Relaxed surfaces of AlSiNC (Pmc21)

Miller indices refer to the conventional cell with roughly a = 3.1 Å, b = 5.3 Å, c = 5.0 Å. A slab's termination, or an adsorbate's site, needn't be the most stable one. Unless it was free, the lattice is the bulk crystal's, which may come from another functional.

A (010) slab (6 Al, 6 C, 6 N and 6 Si atoms), relaxed in r2SCAN+rVV10:
24
Lattice="3.0778 0 0 0 5.0407 0 0 0 28.1525" pbc="T T F"
N 0 3.101 7.034
Al 0 4.905 7.187
Si 1.539 2.545 7.806
C 1.539 0.71 7.871
C 1.539 3.21 9.556
Si 1.539 5.027 9.591
N 0 0.579 10.458
Al 0 2.537 10.483
Al 0 0.005 12.312
N 0 3.096 12.34
C 1.539 0.7 13.237
Si 1.539 2.526 13.231
Si 1.539 0.005 14.922
C 1.539 3.221 14.916
N 0 0.576 15.813
Al 0 2.526 15.84
Al 0 0.017 17.67
N 0 3.099 17.694
C 1.539 0.69 18.596
Si 1.539 2.507 18.562
Si 1.539 0.025 20.346
C 1.539 3.23 20.282
Al 0 2.385 20.965
N 0 0.58 21.118

A (110) slab (8 Al, 8 C, 8 N and 8 Si atoms), relaxed in r2SCAN+rVV10:
32
Lattice="5.0407 0 0 0 6.1723 0 0 0 22.8562" pbc="T T F"
C 0.727 0.022 6.965
N 0.624 3.019 7.151
Al 2.399 3.077 7.17
Si 2.412 0.001 7.286
Si 0.06 1.511 7.735
C 3.269 1.505 7.758
Al 0.025 4.624 7.818
N 3.114 4.647 7.909
N 0.562 1.483 9.645
Al 2.501 1.539 9.636
C 0.677 4.684 9.689
Si 2.494 4.656 9.741
Al 5.038 3.088 10.531
C 3.206 6.142 10.498
Si 5.039 6.153 10.497
N 3.078 3.123 10.555
Al 2.518 0.015 12.325
N 0.558 6.152 12.301
C 0.686 3.133 12.359
Si 2.519 3.122 12.359
Si 5.014 4.619 13.115
N 3.082 1.62 13.211
Al 5.022 1.564 13.221
C 3.198 4.591 13.168
N 0.593 4.628 14.947
Al 2.545 4.651 15.038
C 0.748 1.598 15.098
Si 2.58 1.592 15.121
Si 4.933 3.102 15.57
Al 4.919 0.026 15.686
N 3.144 0.084 15.705
C 3.247 3.081 15.891

A (120) slab (12 Al, 12 C, 12 N and 12 Si atoms), relaxed in r2SCAN+rVV10:
48
Lattice="5.0407 0 0 0 8.1557 0 0 0 25.2897" pbc="T T F"
C 0.729 0.613 6.852
Si 2.41 0.398 7.2
N 3.124 6.977 7.383
Al 4.95 7.163 7.393
C 3.253 1.727 8.103
Si 0.05 1.761 8.096
N 0.618 3.38 8.071
Al 2.403 3.42 8.102
C 0.694 6.415 8.969
Si 2.524 6.404 8.975
Al 0.011 4.635 9.283
N 3.1 4.677 9.309
N 0.567 1.095 9.911
Al 2.514 1.155 9.921
C 3.209 7.542 10.244
Si 0.002 7.543 10.256
C 0.691 4.129 11.034
Si 2.51 4.112 11.031
Al 0.01 2.335 11.28
N 3.089 2.368 11.302
N 0.567 6.965 11.939
Al 2.517 6.998 11.962
C 3.213 5.228 12.278
Si 5.038 5.23 12.287
C 0.693 1.791 13.012
Si 2.518 1.789 13.003
Al 5.038 0.022 13.328
N 3.088 0.055 13.351
N 0.568 4.652 13.988
Al 2.531 4.684 14.01
C 3.211 2.891 14.256
Si 5.03 2.907 14.259
C 0.689 7.634 15.046
Si 2.522 7.632 15.034
N 3.088 5.924 15.378
Al 5.034 5.865 15.369
N 0.579 2.342 15.98
Al 2.531 2.385 16.007
Si 0.003 0.616 16.315
C 3.214 0.604 16.321
N 3.139 3.64 17.219
Al 4.923 3.599 17.187
C 0.733 5.293 17.187
Si 2.57 5.259 17.193
N 0.603 0.043 17.907
Al 2.43 8.013 17.897
Si 4.931 6.621 18.09
C 3.25 6.407 18.438

A (130) slab (14 Al, 14 C, 14 N and 14 Si atoms), relaxed in r2SCAN+rVV10:
56
Lattice="5.0407 0 0 0 10.6715 0 0 0 24.6914" pbc="T T F"
C 0.733 0.946 6.876
N 3.124 9.753 7.063
Al 4.94 9.945 7.09
Si 2.411 0.656 7.189
Si 0.05 1.842 8.307
C 3.253 1.805 8.316
Si 2.538 8.821 8.489
C 0.7 8.895 8.48
N 0.619 3.437 8.594
Al 2.406 3.473 8.628
N 3.106 7.122 8.594
Al 4.923 7.212 8.718
N 0.573 0.833 9.962
Al 2.521 0.887 9.987
Al 0.01 4.43 10.028
N 3.102 4.487 10.042
C 3.204 9.761 9.964
Si 5.037 9.775 9.987
C 0.704 6.236 10.106
Si 2.53 6.269 10.055
Al 0.016 1.789 11.547
N 0.573 8.866 11.527
N 3.095 1.822 11.575
C 0.698 3.594 11.639
Si 2.516 3.596 11.62
C 3.212 7.093 11.552
Si 5.035 7.09 11.571
Al 2.529 8.898 11.559
C 0.691 0.935 13.14
Si 2.514 0.938 13.121
C 3.218 4.434 13.052
Si 5.036 4.431 13.072
N 0.575 6.206 13.116
Al 2.536 6.239 13.145
Al 0.009 9.801 13.132
N 3.093 9.833 13.164
Si 0.01 1.758 14.636
C 3.225 1.791 14.585
N 0.582 3.541 14.65
Al 2.531 3.598 14.663
Al 0 7.14 14.705
N 3.093 7.195 14.729
C 0.684 8.939 14.727
Si 2.517 8.924 14.704
Al 2.403 0.816 15.973
N 0.586 0.905 16.097
N 3.139 4.591 16.097
Al 4.926 4.555 16.064
C 3.22 9.804 16.212
Si 0.018 9.879 16.202
C 0.732 6.223 16.376
Si 2.57 6.186 16.384
Si 4.932 7.372 17.502
Al 2.42 8.754 17.602
N 0.604 8.946 17.628
C 3.254 7.082 17.816

A (010) slab (8 Al, 8 C, 8 N and 8 Si atoms), relaxed in r2SCAN+rVV10 with the first 12 atoms held:
32
Lattice="3.0778 0 0 0 5.0407 0 0 0 33.5027" pbc="T T F"
C 1.539 0.69 13.239
Si 1.539 2.514 13.232
C 1.539 3.21 14.914
Si 1.539 5.035 14.921
N 0 0.566 15.816
Al 0 2.516 15.842
N 0 3.086 17.687
Al 0 5.037 17.66
C 1.539 0.69 18.589
Si 1.539 2.514 18.582
C 1.539 3.21 20.264
Si 1.539 5.035 20.271
N 0 3.089 7.036
Al 0 4.895 7.187
Si 1.539 2.534 7.808
C 1.539 0.698 7.872
C 1.539 3.198 9.557
Si 1.539 5.015 9.591
N 0 0.566 10.459
Al 0 2.525 10.484
N 0 3.084 12.34
Al 0 5.034 12.314
N 0 0.563 21.163
Al 0 2.513 21.189
Al 0 0.005 23.019
N 0 3.087 23.043
C 1.539 0.678 23.945
Si 1.539 2.494 23.911
C 1.539 3.219 25.631
Si 1.539 0.013 25.695
Al 0 2.374 26.316
N 0 0.569 26.467
